Relaxed structures: P63mc CdS(11-20) on Pm-3m Na3OCl(100)

2 cells of CdS(11-20) on 5 of Na3OCl(100), with [1-10-1] along [012]; the film is strained by +3.7% and −2.5% in the plane and −0.3% along its normal. The learned potential PET-MAD placed the film on the substrate, for up to three pairs of terminations. DFT then relaxed up to 6 Å on each side of the interface, with the rest of the substrate held and the rest of the film rigid, and the same atoms of each slab alone.

The interface (36 Cd, 25 Cl, 75 Na, 25 O and 36 S atoms), relaxed in r2SCAN+rVV10:
197
Lattice="4.4327 8.8654 0 -8.8654 4.4327 0 0 0 51.84" pbc="T T F"
Na -2.216 2.217 6.637
Na -6.649 6.65 6.637
Na -2.216 6.65 6.637
Na 2.217 6.65 6.637
Na -2.216 11.082 6.637
Cl -4.441 4.435 6.743
Cl -0.008 4.435 6.743
Cl -4.441 8.867 6.743
Cl -0.008 8.867 6.743
Cl 4.425 8.867 6.743
Na -4.434 2.222 8.829
O -2.217 2.218 8.814
Na -0.001 2.222 8.829
Na -6.661 4.434 8.835
Na -2.228 4.434 8.835
Na 2.204 4.435 8.835
O -6.65 6.651 8.814
Na -4.434 6.655 8.829
O -2.217 6.651 8.814
Na -0.001 6.655 8.829
O 2.216 6.651 8.814
Na -2.228 8.867 8.835
Na 2.204 8.867 8.835
Na -4.434 11.087 8.829
O -2.217 11.084 8.814
Cl -0.004 0.008 11.039
Na -2.222 2.21 11.034
Cl -4.436 4.44 11.039
Cl -0.004 4.44 11.039
Na -6.655 6.643 11.034
Na -2.222 6.643 11.034
Na 2.211 6.643 11.034
Cl -4.436 8.873 11.039
Cl -0.004 8.873 11.039
Na -2.222 11.075 11.034
Na -4.433 2.216 13.247
O -2.216 2.216 13.247
Na 0 2.216 13.247
Na -6.649 4.433 13.247
Na -2.216 4.433 13.247
Na 2.216 4.433 13.247
O -6.649 6.649 13.247
Na -4.433 6.649 13.247
O -2.216 6.649 13.247
Na 0 6.649 13.247
O 2.216 6.649 13.247
Na -2.216 8.865 13.247
Na 2.216 8.865 13.247
Na -4.433 11.082 13.247
O -2.216 11.082 13.247
Cl 0 0 15.464
Na -2.216 2.216 15.464
Cl -4.433 4.433 15.464
Cl 0 4.433 15.464
Na -6.649 6.649 15.464
Na -2.216 6.649 15.464
Na 2.216 6.649 15.464
Cl -4.433 8.865 15.464
Cl 0 8.865 15.464
Na -2.216 11.082 15.464
Na -4.433 2.216 17.68
O -2.216 2.216 17.68
Na 0 2.216 17.68
Na -6.649 4.433 17.68
Na -2.216 4.433 17.68
Na 2.216 4.433 17.68
O -6.649 6.649 17.68
Na -4.433 6.649 17.68
O -2.216 6.649 17.68
Na 0 6.649 17.68
O 2.216 6.649 17.68
Na -2.216 8.865 17.68
Na 2.216 8.865 17.68
Na -4.433 11.082 17.68
O -2.216 11.082 17.68
Cl 0 0 19.896
Na -2.216 2.216 19.896
Cl -4.433 4.433 19.896
Cl 0 4.433 19.896
Na -6.649 6.649 19.896
Na -2.216 6.649 19.896
Na 2.216 6.649 19.896
Cl -4.433 8.865 19.896
Cl 0 8.865 19.896
Na -2.216 11.082 19.896
Na -4.433 2.216 22.113
O -2.216 2.216 22.113
Na 0 2.216 22.113
Na -6.649 4.433 22.113
Na -2.216 4.433 22.113
Na 2.216 4.433 22.113
O -6.649 6.649 22.113
Na -4.433 6.649 22.113
O -2.216 6.649 22.113
Na 0 6.649 22.113
O 2.216 6.649 22.113
Na -2.216 8.865 22.113
Na 2.216 8.865 22.113
Na -4.433 11.082 22.113
O -2.216 11.082 22.113
Cl 0.047 0.162 24.217
Cl -0.042 8.892 24.152
Cl -0.131 4.299 24.267
Cl -4.337 4.439 24.32
Na 1.902 6.59 24.305
Na -2.11 6.702 24.332
Cl -4.233 8.732 24.339
Na -2.035 10.931 24.272
Na -2.403 2.032 24.403
Na -6.576 6.987 24.433
Na -6.567 4.439 25.999
Na -4.59 11.331 26.018
Na -0.102 1.985 26.446
Na -2.281 4.406 26.356
O 2.216 6.435 26.413
Na -1.966 8.914 26.374
O -2.357 11.182 26.418
O -1.886 6.69 26.561
O -2.409 2.123 26.71
Na 0.194 5.826 26.671
O -6.502 6.497 26.712
Na -4.243 6.604 26.776
Na 1.846 8.585 27.033
Na -4.615 2.379 27.194
Na -6.282 8.904 27.443
S 4.136 8.519 28.547
Cd -3.09 11.117 28.512
S 0.251 3.646 28.619
Cd -7.157 5.906 28.719
Cd -2.067 2.719 28.803
S -3.478 4.959 28.795
Cd -1.658 6.763 28.77
S -1.418 9.379 28.992
S -5.059 8.559 30.387
S 0.403 6.773 30.488
Cd 2.537 8.226 30.565
S -6.327 4.465 30.722
Cd 1.302 4.415 30.804
S -2.795 1.744 30.943
Cd -4.398 6.136 30.871
Cd -0.848 10.946 30.936
Cd -4.351 9.652 32.587
S 0.52 3.001 32.748
Cd -0.818 7.292 32.66
S 3.719 7.671 32.73
Cd -1.995 3.26 32.805
Cd -7.704 4.943 32.787
S -2.81 5.661 32.767
S -1.819 9.63 32.834
S -2.846 1.921 34.798
Cd 1.259 4.28 34.797
S -6.206 4.494 34.798
Cd -4.271 6.131 34.799
S 0.443 6.71 34.798
Cd 2.378 8.347 34.799
S -5.062 8.57 34.798
Cd -0.957 10.929 34.797
S 0.478 3.03 36.866
Cd -2.065 3.172 36.865
Cd -7.596 5.023 36.867
S -2.882 5.602 36.866
Cd -0.947 7.239 36.867
S 3.767 7.818 36.866
S -1.738 9.679 36.866
Cd -4.282 9.821 36.865
S -2.846 1.921 38.934
Cd 1.259 4.28 38.933
S -6.206 4.494 38.934
Cd -4.271 6.131 38.935
S 0.443 6.71 38.934
Cd 2.378 8.347 38.935
S -5.062 8.57 38.934
Cd -0.957 10.929 38.933
S 0.49 3.063 41.023
Cd -2.048 3.209 40.953
Cd -7.618 5.047 40.955
S -2.912 5.623 41.019
Cd -0.969 7.263 40.955
S 3.737 7.84 41.019
S -1.726 9.712 41.023
Cd -4.265 9.858 40.953
S -2.814 1.972 43.045
S -6.261 4.518 43.047
S 0.388 6.734 43.047
S -5.031 8.621 43.045
Cd 1.302 4.308 43.13
Cd -4.304 6.133 43.128
Cd 2.345 8.349 43.128
Cd -0.915 10.957 43.13
Cd -1.793 3.653 44.629
Cd -8.086 5.25 44.635
Cd -1.437 7.467 44.635
Cd -4.01 10.302 44.629
S 0.541 3.174 45.24
S -3.017 5.68 45.237
S 3.632 7.896 45.237
S -1.676 9.823 45.24

The strained slab of P63mc CdS(11-20) alone (36 Cd and 36 S atoms), relaxed in r2SCAN+rVV10:
72
Lattice="4.4327 8.8654 0 -8.8654 4.4327 0 0 0 30.24" pbc="T T F"
S 0.544 3.167 6.747
S 3.636 7.891 6.749
S -1.672 9.817 6.747
S -3.013 5.675 6.752
Cd -1.789 3.648 7.357
Cd -8.082 5.244 7.351
Cd -1.434 7.461 7.352
Cd -4.005 10.297 7.357
S -2.809 1.967 8.941
Cd 1.306 4.302 8.854
S -6.256 4.513 8.94
Cd -4.3 6.128 8.859
S 0.394 6.729 8.94
Cd 2.35 8.344 8.858
S -5.026 8.616 8.941
Cd -0.91 10.952 8.855
S 0.494 3.058 10.963
Cd -2.044 3.205 11.032
Cd -7.614 5.042 11.03
S -2.907 5.619 10.968
Cd -0.964 7.258 11.03
S 3.742 7.835 10.968
S -1.721 9.707 10.963
Cd -4.26 9.854 11.032
S -2.842 1.917 13.051
Cd 1.263 4.277 13.051
S -6.202 4.49 13.052
Cd -4.267 6.127 13.052
S 0.447 6.706 13.052
Cd 2.382 8.343 13.052
S -5.058 8.567 13.051
Cd -0.953 10.926 13.051
S 0.483 3.026 15.119
Cd -2.061 3.168 15.119
Cd -7.592 5.019 15.12
S -2.877 5.598 15.12
Cd -0.943 7.235 15.12
S 3.772 7.814 15.12
S -1.734 9.675 15.119
Cd -4.277 9.818 15.119
S -2.842 1.917 17.187
Cd 1.263 4.277 17.187
S -6.202 4.49 17.188
Cd -4.267 6.127 17.188
S 0.447 6.706 17.188
Cd 2.382 8.343 17.188
S -5.058 8.567 17.187
Cd -0.953 10.926 17.187
Cd -2.044 3.205 19.206
Cd -7.614 5.043 19.209
Cd -0.965 7.259 19.209
Cd -4.26 9.854 19.206
S 0.494 3.059 19.276
S -2.907 5.62 19.273
S 3.742 7.836 19.273
S -1.722 9.709 19.276
S -2.81 1.968 21.299
S -6.257 4.514 21.3
S 0.392 6.731 21.3
S -5.026 8.617 21.299
Cd 1.306 4.304 21.384
Cd -4.3 6.129 21.381
Cd 2.349 8.345 21.381
Cd -0.91 10.953 21.384
Cd -1.789 3.649 22.882
Cd -8.082 5.247 22.888
Cd -1.433 7.463 22.888
Cd -4.005 10.298 22.882
S 0.545 3.171 23.493
S -3.013 5.676 23.49
S 3.636 7.893 23.49
S -1.671 9.82 23.493

The interface (36 Cd, 25 Cl, 75 Na, 25 O and 36 S atoms), relaxed in r2SCAN+rVV10:
197
Lattice="4.4327 8.8654 0 -8.8654 4.4327 0 0 0 53.76" pbc="T T F"
Na -4.432 2.216 7.301
O -2.22 2.216 7.336
Na 0.001 2.216 7.301
Na -6.647 4.433 7.298
Na -2.214 4.433 7.298
O -6.653 6.649 7.336
Na -4.432 6.649 7.301
O -2.22 6.649 7.336
Na 0.001 6.649 7.301
O 2.213 6.649 7.336
Na -6.647 8.866 7.298
Na -2.214 8.866 7.298
Na 2.219 8.866 7.298
Na -4.432 11.082 7.301
O -2.22 11.081 7.336
Cl -0.008 0.006 9.499
Na -2.221 2.211 9.548
Cl -4.441 4.439 9.499
Cl -0.008 4.439 9.499
Na -6.654 6.644 9.548
Na -2.221 6.644 9.548
Na 2.211 6.644 9.548
Cl -4.441 8.871 9.499
Cl -0.008 8.871 9.499
Na -2.221 11.077 9.548
Na -4.433 2.216 11.767
O -2.216 2.216 11.767
Na 0 2.216 11.767
Na -6.649 4.433 11.767
Na -2.216 4.433 11.767
Na 2.216 4.433 11.767
O -6.649 6.649 11.767
Na -4.433 6.649 11.767
O -2.216 6.649 11.767
Na 0 6.649 11.767
O 2.216 6.649 11.767
Na -2.216 8.865 11.767
Na 2.216 8.865 11.767
Na -4.433 11.082 11.767
O -2.216 11.082 11.767
Cl 0 0 13.983
Na -2.216 2.216 13.983
Cl -4.433 4.433 13.983
Cl 0 4.433 13.983
Na -6.649 6.649 13.983
Na -2.216 6.649 13.983
Na 2.216 6.649 13.983
Cl -4.433 8.865 13.983
Cl 0 8.865 13.983
Na -2.216 11.082 13.983
Na -4.433 2.216 16.2
O -2.216 2.216 16.2
Na 0 2.216 16.2
Na -6.649 4.433 16.2
Na -2.216 4.433 16.2
Na 2.216 4.433 16.2
O -6.649 6.649 16.2
Na -4.433 6.649 16.2
O -2.216 6.649 16.2
Na 0 6.649 16.2
O 2.216 6.649 16.2
Na -2.216 8.865 16.2
Na 2.216 8.865 16.2
Na -4.433 11.082 16.2
O -2.216 11.082 16.2
Cl 0 0 18.416
Na -2.216 2.216 18.416
Cl -4.433 4.433 18.416
Cl 0 4.433 18.416
Na -6.649 6.649 18.416
Na -2.216 6.649 18.416
Na 2.216 6.649 18.416
Cl -4.433 8.865 18.416
Cl 0 8.865 18.416
Na -2.216 11.082 18.416
Na -4.433 2.216 20.633
O -2.216 2.216 20.633
Na 0 2.216 20.633
Na -6.649 4.433 20.633
Na -2.216 4.433 20.633
Na 2.216 4.433 20.633
O -6.649 6.649 20.633
Na -4.433 6.649 20.633
O -2.216 6.649 20.633
Na 0 6.649 20.633
O 2.216 6.649 20.633
Na -2.216 8.865 20.633
Na 2.216 8.865 20.633
Na -4.433 11.082 20.633
O -2.216 11.082 20.633
Cl -0.002 0.003 22.839
Na -2.133 2.172 22.844
Cl -4.429 4.428 22.807
Cl -0.002 4.402 22.819
Na -6.727 6.74 22.84
Cl -4.444 8.868 22.846
Cl 0.022 8.892 22.804
Na -2.222 10.982 22.81
Na 2.1 6.648 22.896
Na -2.07 6.675 22.863
Na -4.394 2.241 24.83
Na -6.636 4.404 24.85
Na -4.449 6.661 24.93
Na -2.236 4.459 24.973
Na -4.393 11.035 24.977
O -2.146 11.03 25.006
Na -0.022 2.146 25.098
O -2.207 2.233 25.081
O -6.696 6.649 25.061
O -2.184 6.668 25.095
Na -6.561 8.845 25.145
Na -2.265 8.85 25.071
O 2.215 6.618 25.152
Na 2.3 8.859 25.174
Na 0.013 6.649 25.407
Cl -4.509 4.541 26.815
Cl -4.229 13.03 26.942
Cl -4.391 8.823 27.034
Na -6.687 6.238 27.229
Na -2.042 11.222 27.189
Na -2.509 2.494 27.291
Na -2.625 6.614 27.3
Na 2.666 6.656 27.363
Cl 0.582 8.944 27.432
Cl -0.609 4.472 27.561
S -4.71 2.882 29.822
S -1.703 7.572 29.833
S 2.126 5.396 29.864
S -7.972 5.744 29.88
Cd -0.369 5.468 29.983
Cd 0.086 9.274 30.017
Cd -6.981 3.589 30.496
Cd -6.368 7.519 30.528
S 1.865 8.896 31.848
Cd -0.601 1.634 31.901
Cd -3.844 4.102 31.855
S -1.319 4.075 31.908
Cd 2.774 6.523 32.004
Cd -2.772 8.229 31.981
S -3.553 10.71 31.996
S -4.691 6.558 32.079
S -4.64 2.937 34.002
S 1.976 5.142 34.01
Cd -0.571 5.292 34.016
S -8.083 5.479 33.993
S -1.358 7.727 34.038
Cd 0.585 9.369 34.006
Cd -6.146 7.12 34.089
Cd -2.741 11.942 34.069
Cd -0.551 1.582 36.086
S -1.342 4.022 36.085
Cd -3.886 4.165 36.085
Cd 2.763 6.381 36.085
S -4.702 6.594 36.086
Cd -2.768 8.231 36.086
S 1.947 8.81 36.086
S -3.558 10.671 36.085
S -4.667 2.914 38.153
S 1.982 5.13 38.153
Cd -0.561 5.273 38.153
S -8.027 5.486 38.154
Cd -6.092 7.123 38.154
S -1.378 7.702 38.154
Cd 0.557 9.34 38.154
Cd -2.778 11.922 38.153
Cd -0.551 1.582 40.222
S -1.342 4.022 40.221
Cd -3.886 4.165 40.221
Cd 2.763 6.381 40.221
S -4.702 6.594 40.222
Cd -2.768 8.231 40.222
S 1.947 8.81 40.222
S -3.558 10.671 40.221
Cd -0.544 5.31 42.24
Cd -6.114 7.147 42.243
Cd 0.535 9.363 42.243
Cd -2.761 11.959 42.24
S -4.655 2.947 42.31
S 1.994 5.164 42.31
S -8.057 5.507 42.307
S -1.408 7.724 42.307
S -1.31 4.072 44.333
S -4.758 6.618 44.334
S 1.892 8.835 44.334
S -3.527 10.722 44.333
Cd -0.584 1.584 44.416
Cd -3.843 4.192 44.418
Cd 2.806 6.408 44.418
Cd -2.8 8.233 44.416
Cd -6.938 3.537 45.916
Cd -0.289 5.753 45.916
Cd -6.582 7.351 45.922
Cd 0.067 9.567 45.922
S -4.604 3.058 46.527
S 2.045 5.275 46.527
S -8.162 5.564 46.525
S -1.513 7.78 46.525
